Relaxed structures from a DFT study of these cases:
- an O vacancy with added S near the interface of amorphous Al2O3 on bixbyite In2O3(001)
- an O vacancy near the interface of amorphous Al2O3 on bixbyite In2O3(001)

They can include metastable forms and reference structures, such as a clean host or a free molecule. Learned potentials proposed many of the starting structures, and made any amorphous part.

A periodic cell (Al44In48O137S, charge +4), relaxed in r2SCAN:
230
Lattice="10.1571 0 0 0 10.1571 0 0 0 26.5713" pbc="T T T"
O 9.725 3.288 0.018
O 2.812 4.423 0.031
O 6.646 4.099 0.106
O 3.907 9.32 0.317
In 2.641 7.744 0.986
In 10.152 5.012 1.093
In 0.203 9.791 1.067
In 7.942 2.698 1.178
In 5.318 5.394 1.23
In 7.587 7.732 1.174
In 5.275 0.462 1.31
In 2.78 2.619 1.278
O 1.233 6.367 2.033
O 9.327 1.238 2.053
O 4.271 3.93 2.242
O 6.326 9.065 2.161
O 3.991 6.734 2.318
O 1.373 3.659 2.434
O 1.713 9.122 2.408
O 8.764 4.15 2.5
O 6.771 6.298 2.517
O 9.088 8.635 2.456
O 3.701 1.229 2.585
O 6.534 1.701 2.592
In 7.853 0.103 3.35
In 2.703 5.191 3.298
In 0.491 7.731 3.642
In 10.02 2.692 3.66
In 5.518 7.717 3.689
In 4.964 2.629 3.796
In 2.664 0.114 4.027
In 7.783 5.226 4.079
O 4.008 8.698 4.747
O 8.775 1.283 4.837
O 1.378 1.731 4.765
O 6.46 3.671 4.828
O 1.732 6.341 4.808
O 9.11 6.809 4.781
O 6.795 9.179 4.847
O 3.664 4.119 4.889
O 9.233 4.028 5.23
O 6.328 6.429 5.244
O 1.244 9.104 5.197
O 4.099 1.321 5.284
In 0.159 0.504 6.2
In 2.696 2.708 6.221
In 7.79 2.704 6.222
In 5.222 4.896 6.241
In 0.159 5.59 6.206
In 2.674 7.767 6.197
In 7.766 7.784 6.208
In 5.241 9.966 6.204
O 6.339 1.378 7.163
O 1.276 4.062 7.171
O 4.1 6.446 7.176
O 9.19 9.132 7.161
O 1.708 1.295 7.54
O 8.739 6.367 7.54
O 3.638 9.214 7.521
O 9.116 1.737 7.61
O 6.801 4.134 7.558
O 1.339 6.829 7.615
O 6.42 8.761 7.61
O 4.022 3.678 7.665
In 7.753 0.186 8.37
In 2.684 5.264 8.408
In 0.47 2.739 8.707
In 4.864 7.817 8.71
In 9.957 7.804 8.733
In 5.57 2.726 8.764
In 2.683 0.195 9.061
In 7.758 5.272 9.078
O 9.092 3.683 9.848
O 6.419 6.881 9.827
O 6.795 1.3 9.921
O 3.999 1.761 9.915
O 1.671 4.176 9.936
O 3.63 6.43 9.941
O 1.331 8.799 9.861
O 8.72 9.255 9.918
O 1.22 1.399 10.294
O 6.345 4.107 10.328
O 9.177 6.472 10.317
O 4.112 9.179 10.301
In 2.598 2.733 11.25
In 5.244 5.71 11.238
In 2.686 7.862 11.247
In 7.74 7.851 11.242
In 0.112 10.049 11.247
In 5.21 0.537 11.274
In 7.768 2.735 11.255
In 0.113 4.907 11.26
O 4.009 4.188 12.03
O 1.216 6.495 12.268
O 6.306 9.175 12.335
O 9.206 1.444 12.391
O 6.369 1.783 12.587
O 8.727 4.148 12.614
O 6.783 6.477 12.613
O 9.113 8.825 12.613
O 1.699 9.251 12.628
O 1.316 3.688 12.737
O 4.015 6.979 12.728
O 3.588 1.413 12.79
In 7.762 0.2 13.396
In 2.646 5.366 13.351
In 4.786 2.981 13.54
In 0.46 7.819 13.737
In 5.541 7.844 13.912
In 9.986 2.768 13.967
In 7.956 5.42 14.044
In 2.589 0.146 14.17
O 3.75 4.372 14.77
O 8.971 7.068 14.774
O 4.275 9.354 14.983
O 1.234 1.481 15.133
S 6.661 2.947 15.115
O 7.081 9.126 15.1
O 8.868 0.912 15.22
O 6.221 5.987 15.206
O 2.013 6.363 15.225
O 9.318 4.273 15.31
O 6.191 1.377 15.467
O 1.136 8.928 15.456
Al 8.103 7.973 15.959
Al 0.156 0.192 16.087
Al 4.778 0.386 16.176
Al 2.996 5.02 16.257
Al 7.557 0.431 16.388
O 1.557 3.958 16.45
Al 5.98 4.72 16.385
O 3.526 1.482 16.571
Al 1.592 7.375 16.654
Al 1.92 2.205 16.819
Al 0 4.828 16.754
O 8.994 9.229 16.966
O 4.518 4.202 17.166
O 10.132 6.609 17.197
O 7.127 7.522 17.34
O 7.466 4.781 17.404
O 5.926 9.962 17.414
O 0.657 1.112 17.554
O 2.858 6.26 17.594
O 7.58 1.751 17.707
O 1.342 8.587 17.994
Al 8.028 3.353 18.397
O 9.751 4.007 18.374
Al 7.577 6.218 18.422
Al 9.771 8.183 18.425
Al 5.923 8.283 18.524
O 2.339 2.874 18.568
Al 4.078 3.193 18.554
O 4.171 8.197 18.831
Al 6.507 0.836 18.895
O 6.05 6.498 19.238
Al 2.563 8.781 19.244
Al 0.693 0.752 19.306
O 4.936 1.764 19.334
Al 3.617 6.385 19.291
Al 1.018 3.627 19.504
O 8.801 6.966 19.496
O 6.793 9.362 19.621
O 6.895 3.838 19.686
O 4.174 4.578 19.677
O 9.679 9.563 19.654
O 2.39 0.291 19.757
O 2.135 7.302 20.101
O 7.627 1.397 20.237
O 0.177 2.21 20.217
O 1.782 4.776 20.625
Al 5.851 5.292 20.577
Al 8.202 9.853 20.746
Al 3.86 1.016 20.767
Al 6.46 2.602 20.996
O 4.338 6.394 21.122
Al 8.446 6.806 21.291
Al 3.565 4.209 21.442
Al 1.47 6.356 21.44
O 3.006 2.44 21.496
O 5.451 1.254 21.743
Al 9.223 2.289 21.677
O 7.17 5.722 21.727
O 3.677 9.495 21.749
O 5.375 3.958 21.773
O 7.855 8.405 21.838
O 9.94 6.155 22.001
O 9.144 0.55 22.103
O 7.723 3.03 22.169
Al 3.946 7.742 22.167
O 0.166 3.387 22.61
O 2.303 7.305 22.73
Al 1.854 2.788 22.921
O 1.469 0.939 23.017
O 2.811 4.453 23.039
Al 6.782 4.277 23.128
Al 2.908 10.119 23.204
Al 9.85 4.954 23.406
Al 6.936 8.37 23.371
Al 10.138 0.063 23.458
Al 5.661 1.202 23.477
O 5.196 7.86 23.471
O 0.057 8.539 23.961
O 6.874 10.079 24.004
O 4.07 0.871 24.149
O 6.061 2.758 24.165
O 8.3 4.725 24.163
O 5.903 5.378 24.276
O 0.845 5.78 24.528
O 7.848 7.373 24.477
Al 1.697 7.612 24.483
O 2.521 9.22 24.621
O 1.696 3.069 24.702
O 9.486 1.059 24.845
Al 2.44 4.833 24.784
Al 4.908 6.695 24.862
O 3.164 6.63 25.18
Al 7.381 5.746 25.342
Al 7.89 0.417 25.394
Al 9.371 7.791 25.407
Al 0.508 2.194 25.624
Al 3.24 0.341 25.749
Al 5.524 2.949 25.815
O 4.121 4.389 25.827
O 5.992 6.815 26.332
O 0.87 7.997 26.288
O 8.554 9.193 26.328
O 6.858 1.392 26.409
O 4.269 1.814 26.505
O 8.758 6.345 26.547
O 1.623 1.072 26.552

A periodic cell (Al44In48O137S, charge +4), relaxed in r2SCAN:
230
Lattice="10.1571 0 0 0 10.1571 0 0 0 26.5713" pbc="T T T"
O 9.73 3.288 0.021
O 2.819 4.432 0.035
O 6.657 4.094 0.119
O 3.913 9.325 0.314
In 2.648 7.746 0.982
In 10.156 5.014 1.092
In 0.211 9.797 1.067
In 7.949 2.698 1.185
In 5.328 5.396 1.225
In 7.595 7.739 1.172
In 5.278 0.464 1.312
In 2.785 2.624 1.276
O 1.237 6.37 2.027
O 9.334 1.242 2.059
O 4.276 3.935 2.244
O 6.332 9.069 2.16
O 3.998 6.736 2.312
O 1.379 3.661 2.434
O 1.719 9.123 2.407
O 8.771 4.155 2.501
O 6.778 6.304 2.514
O 9.094 8.642 2.454
O 3.703 1.234 2.585
O 6.537 1.703 2.596
In 2.71 5.193 3.293
In 7.857 0.106 3.351
In 0.492 7.734 3.638
In 10.027 2.695 3.659
In 5.521 7.721 3.683
In 4.966 2.633 3.796
In 2.665 0.117 4.025
In 7.786 5.232 4.076
O 4.01 8.702 4.739
O 8.779 1.288 4.839
O 1.382 1.735 4.771
O 6.464 3.676 4.824
O 1.733 6.342 4.8
O 9.11 6.814 4.777
O 6.795 9.185 4.845
O 3.664 4.121 4.891
O 9.238 4.032 5.225
O 6.329 6.435 5.24
O 1.243 9.108 5.193
O 4.1 1.325 5.285
In 0.161 0.51 6.202
In 2.698 2.708 6.225
In 7.799 2.711 6.217
In 5.226 4.901 6.236
In 0.162 5.59 6.198
In 2.673 7.769 6.185
In 7.762 7.791 6.205
In 5.241 9.969 6.202
O 6.344 1.386 7.16
O 1.271 4.056 7.18
O 4.094 6.447 7.164
O 9.185 9.141 7.154
O 6.811 4.138 7.548
O 8.742 6.371 7.526
O 3.629 9.219 7.509
O 1.708 1.296 7.551
O 9.12 1.749 7.619
O 1.337 6.828 7.602
O 6.416 8.776 7.611
O 4.032 3.68 7.662
In 7.751 0.204 8.366
In 2.679 5.259 8.389
In 0.484 2.727 8.734
In 4.842 7.824 8.7
In 9.955 7.808 8.714
In 5.587 2.728 8.753
In 2.671 0.183 9.066
In 7.768 5.277 9.065
O 6.392 6.854 9.765
O 6.805 1.32 9.941
O 4.011 1.76 9.893
O 9.114 3.694 9.875
O 1.708 4.16 9.948
O 3.598 6.418 9.93
O 1.316 8.784 9.855
O 8.724 9.274 9.9
O 1.231 1.391 10.33
O 6.372 4.105 10.309
O 9.17 6.49 10.305
O 4.08 9.176 10.29
In 0.163 4.947 11.234
In 5.188 5.65 11.184
In 7.678 7.894 11.158
In 5.189 0.567 11.265
In 2.666 2.717 11.268
In 7.777 2.763 11.272
In 2.661 7.856 11.258
In 0.105 10.016 11.257
O 4.116 4.08 12.128
O 6.262 9.21 12.232
O 1.235 6.455 12.321
O 9.169 1.406 12.392
O 6.684 6.529 12.473
O 6.399 1.871 12.638
O 9.057 8.771 12.609
O 1.635 9.214 12.633
O 1.397 3.679 12.731
O 8.853 4.215 12.662
O 3.989 6.933 12.678
O 3.562 1.307 12.8
In 7.692 0.147 13.398
In 2.744 5.309 13.37
In 4.811 2.733 13.741
In 0.383 7.761 13.748
In 10.089 2.705 13.817
In 7.766 5.547 13.861
In 5.433 7.854 13.892
In 2.492 0.087 14.23
O 3.812 4.21 14.805
O 8.936 6.916 14.882
O 6.951 8.959 14.888
O 4.138 9.192 15.009
O 1.038 1.428 15.107
S 7.62 3.392 15.207
O 6.078 6.07 15.158
O 2.155 6.291 15.232
O 8.682 0.74 15.314
O 5.755 1.467 15.255
O 1.105 8.873 15.427
O 9.216 3.892 15.572
Al 8.01 8.048 15.925
Al 4.677 0.319 16.083
Al 0.015 0.071 16.153
Al 7.219 1.167 16.193
Al 3.07 4.956 16.263
O 3.289 1.266 16.433
O 1.533 3.933 16.401
Al 6.105 4.82 16.366
Al 1.709 7.319 16.65
Al 1.824 2.151 16.798
Al 0.026 4.775 16.905
O 9.12 8.964 16.982
O 4.694 4.106 17.137
O 0.17 6.494 17.267
O 6.992 7.57 17.293
O 5.92 10.125 17.336
O 7.541 4.911 17.481
O 0.57 1.085 17.57
O 3.032 6.217 17.582
O 7.465 1.984 17.74
O 1.429 8.554 17.967
Al 9.863 8.101 18.395
Al 5.901 8.475 18.39
O 2.377 2.884 18.514
Al 8.035 3.483 18.517
O 9.788 3.979 18.485
Al 7.469 6.357 18.453
Al 4.127 3.226 18.571
O 4.204 8.299 18.783
Al 6.52 0.907 18.873
O 5.918 6.504 19.228
Al 2.596 8.79 19.239
Al 0.693 0.714 19.317
O 4.94 1.781 19.343
Al 3.826 6.434 19.257
O 8.77 6.979 19.474
Al 1.092 3.582 19.563
O 6.809 9.423 19.558
O 4.199 4.581 19.7
O 9.721 9.507 19.659
O 2.401 0.297 19.756
O 6.884 3.901 19.759
O 2.239 7.289 20.086
O 7.667 1.439 20.21
O 0.237 2.17 20.256
Al 5.869 5.303 20.628
O 1.813 4.755 20.669
Al 8.225 9.859 20.707
Al 3.875 1.023 20.765
Al 6.477 2.613 21.025
O 4.378 6.386 21.174
Al 8.472 6.828 21.285
Al 1.518 6.365 21.411
O 3.026 2.447 21.497
Al 3.587 4.227 21.46
O 5.478 1.255 21.743
Al 9.251 2.286 21.689
O 7.199 5.752 21.741
O 5.396 3.962 21.815
O 7.847 8.423 21.807
O 3.695 9.506 21.75
O 9.974 6.177 21.971
O 9.149 0.545 22.093
O 7.749 3.029 22.188
Al 3.962 7.753 22.176
O 0.186 3.4 22.611
O 2.316 7.315 22.724
Al 1.874 2.798 22.929
O 1.476 0.95 23.017
O 2.845 4.446 23.066
Al 6.801 4.272 23.152
Al 2.916 10.131 23.2
Al 9.871 4.975 23.388
Al 6.949 8.382 23.357
Al 10.145 0.068 23.451
Al 5.673 1.206 23.481
O 5.21 7.875 23.482
O 0.071 8.546 23.955
O 6.886 10.086 24.003
O 4.076 0.885 24.146
O 6.082 2.757 24.177
O 8.325 4.743 24.16
O 5.924 5.387 24.285
O 0.861 5.793 24.519
O 7.867 7.391 24.464
Al 1.711 7.618 24.474
O 2.534 9.226 24.614
O 1.703 3.075 24.711
O 9.491 1.066 24.837
Al 2.451 4.84 24.792
Al 4.924 6.704 24.865
O 3.178 6.638 25.181
Al 7.404 5.772 25.333
Al 7.898 0.422 25.394
Al 9.387 7.805 25.404
Al 0.511 2.198 25.622
Al 3.247 0.346 25.746
Al 5.539 2.946 25.828
O 4.141 4.405 25.853
O 6.013 6.826 26.332
O 0.883 8.007 26.284
O 8.567 9.201 26.327
O 6.864 1.391 26.414
O 4.274 1.817 26.505
O 8.771 6.357 26.541
O 1.627 1.075 26.55

A periodic cell (Al44In48O137S), relaxed in r2SCAN:
230
Lattice="10.1571 0 0 0 10.1571 0 0 0 26.5713" pbc="T T T"
O 6.482 4.038 0.144
O 1.997 4.522 0.291
O 3.9 9.5 0.349
In 2.702 7.799 0.956
In 7.894 2.716 1.119
In 0.107 4.971 1.103
In 7.622 7.78 1.142
In 0.233 9.864 1.065
In 5.313 0.598 1.246
In 2.721 2.788 1.256
In 5.377 5.454 1.281
O 9.33 1.265 2.087
O 1.219 6.458 2.135
O 6.322 9.115 2.126
O 4.212 4.052 2.233
O 4.024 6.811 2.333
O 1.733 9.19 2.404
O 3.675 1.346 2.545
O 8.745 4.155 2.479
O 6.817 6.367 2.528
O 9.09 8.684 2.464
O 6.515 1.759 2.626
O 1.372 3.653 2.681
In 7.832 0.135 3.321
In 2.667 5.261 3.318
In 0.482 7.772 3.646
In 9.978 2.69 3.686
In 5.526 7.782 3.67
In 4.92 2.686 3.768
In 2.665 0.164 3.993
In 7.791 5.238 4.064
O 1.345 1.707 4.819
O 6.44 3.695 4.816
O 9.102 6.824 4.793
O 3.996 8.73 4.75
O 6.789 9.202 4.848
O 8.74 1.282 4.854
O 3.652 4.144 4.901
O 1.723 6.364 4.874
O 6.307 6.447 5.23
O 1.242 9.117 5.197
O 4.088 1.341 5.272
O 9.198 4.04 5.254
In 0.141 0.495 6.21
In 2.673 2.709 6.221
In 7.762 2.702 6.222
In 5.209 4.907 6.238
In 0.144 5.597 6.22
In 2.657 7.782 6.212
In 7.742 7.783 6.209
In 5.213 9.967 6.206
O 6.321 1.367 7.149
O 1.252 4.05 7.182
O 4.078 6.441 7.184
O 9.172 9.118 7.167
O 6.776 4.126 7.545
O 8.707 6.358 7.539
O 3.618 9.207 7.532
O 1.696 1.28 7.565
O 9.099 1.722 7.61
O 1.317 6.825 7.643
O 6.388 8.748 7.616
O 4.006 3.666 7.662
In 7.738 0.168 8.382
In 2.661 5.241 8.423
In 0.465 2.701 8.739
In 4.836 7.785 8.744
In 5.545 2.697 8.764
In 9.919 7.784 8.763
In 2.629 0.15 9.093
In 7.737 5.244 9.085
O 9.071 3.648 9.824
O 6.38 6.817 9.826
O 6.77 1.282 9.892
O 3.971 1.711 9.894
O 1.68 4.114 9.948
O 1.29 8.754 9.898
O 8.689 9.222 9.931
O 3.601 6.375 9.953
O 1.187 1.348 10.334
O 6.328 4.063 10.293
O 9.154 6.439 10.309
O 4.04 9.128 10.296
In 5.163 0.492 11.267
In 2.626 2.656 11.313
In 7.744 2.716 11.279
In 0.113 4.872 11.256
In 5.209 5.596 11.282
In 2.638 7.806 11.298
In 7.68 7.799 11.265
In 0.073 9.998 11.324
O 4.073 4.018 12.128
O 6.217 9.095 12.228
O 1.188 6.424 12.312
O 9.133 1.376 12.436
O 6.352 1.729 12.52
O 8.746 4.16 12.555
O 6.748 6.393 12.601
O 9.052 8.755 12.636
O 1.314 3.618 12.711
O 3.972 6.853 12.678
O 1.637 9.176 12.689
O 3.522 1.258 12.805
In 7.601 0.119 13.422
In 2.666 5.238 13.351
In 4.822 2.67 13.779
In 0.382 7.734 13.797
In 9.94 2.76 13.92
In 5.422 7.75 13.952
In 7.908 5.427 14.076
In 2.519 0.068 14.304
O 3.677 4.162 14.794
S 6.866 3.397 14.929
O 8.904 7.044 14.906
O 6.926 8.92 14.887
O 5.61 1.061 15.058
O 1.007 1.423 15.129
O 4.015 8.939 15.1
O 9.518 4.352 15.198
O 2.039 6.278 15.211
O 8.607 0.841 15.323
O 5.949 6.215 15.31
O 1.082 8.887 15.494
Al 7.973 8.1 15.984
Al 10.105 0.131 16.146
Al 7.048 1.246 16.099
Al 4.667 0.037 16.166
Al 3.006 4.929 16.226
Al 5.951 4.84 16.332
O 3.286 1.097 16.394
O 1.594 3.87 16.533
Al 1.646 7.375 16.614
Al 0.066 4.822 16.699
Al 1.872 2.066 16.775
O 9.131 9.012 17.01
O 4.558 4.138 17.191
O 0.128 6.523 17.24
O 6.072 0.044 17.276
O 7.401 4.957 17.424
O 7.055 7.61 17.404
O 2.876 6.197 17.535
O 0.616 1.028 17.588
O 7.368 2.077 17.648
O 1.463 8.447 18.12
O 9.69 3.916 18.235
Al 7.949 3.544 18.369
Al 9.864 8.093 18.401
O 2.41 2.741 18.537
Al 7.536 6.339 18.483
O 4.272 8.682 18.476
Al 4.122 3.181 18.614
Al 5.931 8.324 18.598
Al 6.582 0.89 18.796
Al 2.916 5.841 19.232
Al 0.772 0.64 19.324
Al 0.964 3.539 19.275
Al 2.767 8.743 19.261
O 5.01 1.794 19.379
O 6.119 6.664 19.467
O 8.874 6.94 19.497
O 6.812 9.456 19.618
O 6.91 3.947 19.736
O 9.737 9.486 19.675
O 4.08 4.551 19.77
O 2.451 0.234 19.863
O 1.504 5.049 19.989
O 7.763 1.452 20.137
O 0.292 2.159 20.17
O 2.601 7.265 20.288
Al 6 5.397 20.727
Al 8.247 9.833 20.71
Al 3.982 0.999 20.801
Al 6.561 2.588 20.974
Al 8.619 6.815 21.307
Al 9.283 2.241 21.564
O 3.204 2.489 21.592
Al 3.877 4.268 21.603
O 4.549 6.117 21.608
Al 1.701 6.201 21.618
O 5.598 1.228 21.749
O 5.576 3.9 21.834
O 7.42 5.664 21.776
O 7.884 8.38 21.826
O 3.838 9.484 21.8
O 10.117 6.189 22.029
O 9.214 0.521 22.053
O 7.824 2.945 22.164
Al 4.055 7.686 22.223
O 0.168 3.393 22.475
O 2.415 4.708 22.484
Al 1.841 2.857 22.771
O 2.418 7.389 22.836
O 1.545 0.981 22.948
Al 7.031 4.228 23.144
Al 2.997 10.155 23.202
Al 0.063 0.092 23.425
Al 10.034 4.962 23.399
Al 6.965 8.329 23.393
Al 5.779 1.203 23.496
O 5.246 7.803 23.586
O 0.15 8.585 23.965
O 6.955 10.054 24.002
O 4.158 0.934 24.137
O 6.222 2.74 24.197
O 8.517 4.696 24.2
O 6.197 5.406 24.19
O 7.993 7.404 24.459
Al 1.794 7.722 24.538
O 1.683 3.224 24.555
O 0.924 5.897 24.558
O 2.534 9.367 24.658
O 9.545 1.088 24.791
Al 4.888 6.39 24.881
O 4.128 4.594 25.201
Al 2.361 4.92 25.207
Al 7.551 5.824 25.279
Al 7.977 0.393 25.387
Al 9.492 7.805 25.412
O 3.175 6.82 25.459
Al 0.515 2.305 25.56
Al 5.288 3.296 25.576
Al 3.264 0.497 25.748
O 6.06 6.746 26.304
O 0.92 8.099 26.329
O 8.654 9.181 26.315
O 4.247 2.04 26.437
O 1.634 1.214 26.51
O 6.982 1.192 26.531
O 9.626 3.255 26.561
O 8.837 6.368 26.559

A periodic cell (Al44In48O137S, charge +2), relaxed in r2SCAN:
230
Lattice="10.1571 0 0 0 10.1571 0 0 0 26.5713" pbc="T T T"
O 6.5 4.072 0.104
O 1.991 4.524 0.295
O 3.895 9.498 0.345
In 2.694 7.807 0.958
In 7.89 2.731 1.112
In 0.103 4.983 1.106
In 7.617 7.787 1.146
In 0.225 9.869 1.066
In 5.307 0.605 1.241
In 2.717 2.795 1.259
In 5.374 5.464 1.28
O 9.327 1.28 2.084
O 1.216 6.471 2.137
O 6.321 9.13 2.125
O 4.214 4.062 2.225
O 4.019 6.825 2.337
O 1.73 9.205 2.405
O 3.678 1.36 2.545
O 8.74 4.169 2.48
O 6.808 6.381 2.53
O 9.085 8.698 2.464
O 6.514 1.781 2.616
O 1.374 3.668 2.686
In 7.834 0.16 3.31
In 2.664 5.282 3.31
In 0.485 7.797 3.639
In 9.972 2.713 3.679
In 5.52 7.805 3.663
In 4.926 2.71 3.757
In 2.661 0.192 3.985
In 7.794 5.265 4.059
O 1.344 1.739 4.822
O 6.437 3.727 4.821
O 9.106 6.854 4.795
O 4.002 8.768 4.753
O 6.791 9.239 4.844
O 8.734 1.311 4.859
O 3.657 4.18 4.898
O 1.729 6.394 4.878
O 6.315 6.485 5.234
O 1.243 9.148 5.2
O 4.09 1.382 5.272
O 9.2 4.072 5.261
In 0.143 0.533 6.198
In 7.76 2.74 6.21
In 2.675 2.753 6.202
In 5.208 4.949 6.221
In 0.149 5.637 6.206
In 2.662 7.822 6.197
In 7.752 7.826 6.19
In 5.224 10.014 6.183
O 6.316 1.414 7.172
O 1.258 4.102 7.185
O 4.087 6.487 7.189
O 9.181 9.163 7.175
O 8.722 6.412 7.548
O 3.628 9.256 7.533
O 1.696 1.335 7.566
O 9.09 1.768 7.618
O 6.775 4.171 7.555
O 6.404 8.8 7.606
O 3.998 3.718 7.669
O 1.33 6.873 7.651
In 7.741 0.213 8.365
In 2.666 5.297 8.411
In 0.456 2.763 8.7
In 5.543 2.758 8.75
In 4.851 7.85 8.705
In 9.939 7.833 8.747
In 2.66 0.216 9.068
In 7.739 5.309 9.066
O 9.078 3.714 9.834
O 6.401 6.917 9.833
O 6.774 1.321 9.918
O 3.978 1.784 9.915
O 1.317 8.82 9.905
O 8.704 9.282 9.931
O 1.657 4.189 9.955
O 3.615 6.452 9.952
O 1.184 1.408 10.314
O 6.325 4.139 10.308
O 9.157 6.491 10.328
O 4.098 9.2 10.306
In 7.758 2.761 11.227
In 5.224 5.721 11.232
In 5.199 0.567 11.268
In 2.567 2.723 11.255
In 0.093 4.916 11.266
In 2.686 7.889 11.274
In 7.722 7.874 11.252
In 0.106 10.047 11.287
O 3.987 4.174 12.032
O 1.208 6.495 12.255
O 9.166 1.438 12.387
O 6.28 9.218 12.356
O 6.338 1.905 12.549
O 8.724 4.132 12.597
O 6.777 6.471 12.6
O 9.098 8.822 12.623
O 4.016 6.973 12.725
O 1.712 9.24 12.724
O 3.57 1.334 12.771
O 1.309 3.662 12.771
In 2.641 5.367 13.328
In 7.72 0.233 13.428
In 4.745 2.927 13.518
In 0.429 7.804 13.74
In 5.569 7.797 13.943
In 10.017 2.644 13.985
In 7.909 5.34 14.035
In 2.729 0.082 14.279
O 3.805 4.453 14.771
O 8.97 6.966 14.763
O 1.295 1.392 15.147
O 6.904 1.564 15.13
O 4.248 9.049 15.144
O 7.122 9.029 15.071
O 9.048 0.669 15.181
O 6.204 5.959 15.175
O 1.862 6.216 15.2
O 9.168 4.074 15.299
O 1.182 8.779 15.54
S 5.689 2.453 15.667
Al 8.106 7.878 15.968
Al 0.217 0.03 16.136
Al 2.896 4.926 16.201
Al 7.603 0.401 16.31
Al 5.871 4.665 16.296
O 1.506 3.807 16.402
Al 1.469 7.26 16.631
O 3.319 0.959 16.685
Al 10.09 4.705 16.657
Al 1.914 2.03 16.84
Al 4.409 9.788 16.756
O 9.032 9.077 16.999
O 4.403 4.194 17.212
O 10.049 6.463 17.154
O 7.098 7.431 17.349
O 6.091 10.01 17.294
O 7.335 4.728 17.35
O 2.715 6.16 17.527
O 0.654 0.963 17.604
O 7.664 1.689 17.678
O 1.323 8.345 18.135
O 9.66 3.86 18.23
O 4.207 8.649 18.215
Al 7.954 3.305 18.298
O 2.346 2.796 18.524
Al 7.508 6.117 18.454
Al 9.719 8.089 18.464
Al 5.955 8.205 18.536
Al 4.084 3.139 18.625
Al 6.565 0.794 18.835
Al 2.871 5.773 19.225
Al 2.701 8.679 19.196
O 4.958 1.698 19.315
Al 0.9 3.527 19.324
O 6.032 6.543 19.349
Al 0.721 0.6 19.353
O 8.783 6.875 19.489
O 6.898 3.803 19.646
O 6.737 9.333 19.628
O 9.655 9.46 19.688
O 2.427 0.166 19.803
O 4.05 4.51 19.776
O 1.45 5.046 20.003
O 7.676 1.334 20.201
O 0.236 2.12 20.177
O 2.654 7.238 20.229
Al 5.941 5.363 20.712
Al 3.961 0.968 20.82
Al 8.185 9.789 20.777
Al 6.561 2.55 20.99
Al 8.587 6.774 21.32
Al 9.288 2.204 21.632
O 3.169 2.466 21.562
Al 3.858 4.232 21.613
O 4.534 6.102 21.602
Al 1.683 6.175 21.639
O 7.39 5.604 21.703
O 5.556 1.218 21.753
O 5.563 3.87 21.794
O 7.843 8.333 21.845
O 3.812 9.468 21.782
O 10.092 6.165 22.028
O 9.204 0.478 22.078
O 7.819 2.928 22.161
Al 4.044 7.669 22.233
O 0.168 3.378 22.484
O 2.406 4.686 22.48
Al 1.836 2.832 22.793
O 2.393 7.385 22.81
O 1.532 0.958 22.93
Al 7.013 4.21 23.147
Al 2.979 10.128 23.206
Al 10.017 4.945 23.417
Al 6.939 8.313 23.432
Al 0.064 0.062 23.453
Al 5.753 1.189 23.506
O 5.217 7.803 23.59
O 0.131 8.552 23.966
O 6.939 10.049 24.003
O 4.13 0.921 24.132
O 6.193 2.74 24.175
O 8.492 4.68 24.191
O 6.181 5.415 24.158
O 0.919 5.877 24.549
O 7.975 7.381 24.471
Al 1.771 7.704 24.544
O 1.683 3.206 24.562
O 2.504 9.355 24.66
O 9.543 1.082 24.794
Al 4.87 6.375 24.884
O 4.123 4.587 25.195
Al 2.359 4.915 25.215
Al 7.519 5.794 25.3
Al 7.968 0.394 25.391
O 3.157 6.806 25.444
Al 9.47 7.79 25.425
Al 0.509 2.301 25.575
Al 5.283 3.292 25.578
Al 3.246 0.493 25.753
O 6.04 6.743 26.296
O 0.905 8.085 26.331
O 8.64 9.18 26.314
O 4.241 2.04 26.432
O 1.625 1.208 26.517
O 6.969 1.214 26.517
O 9.62 3.267 26.556
O 8.821 6.358 26.567
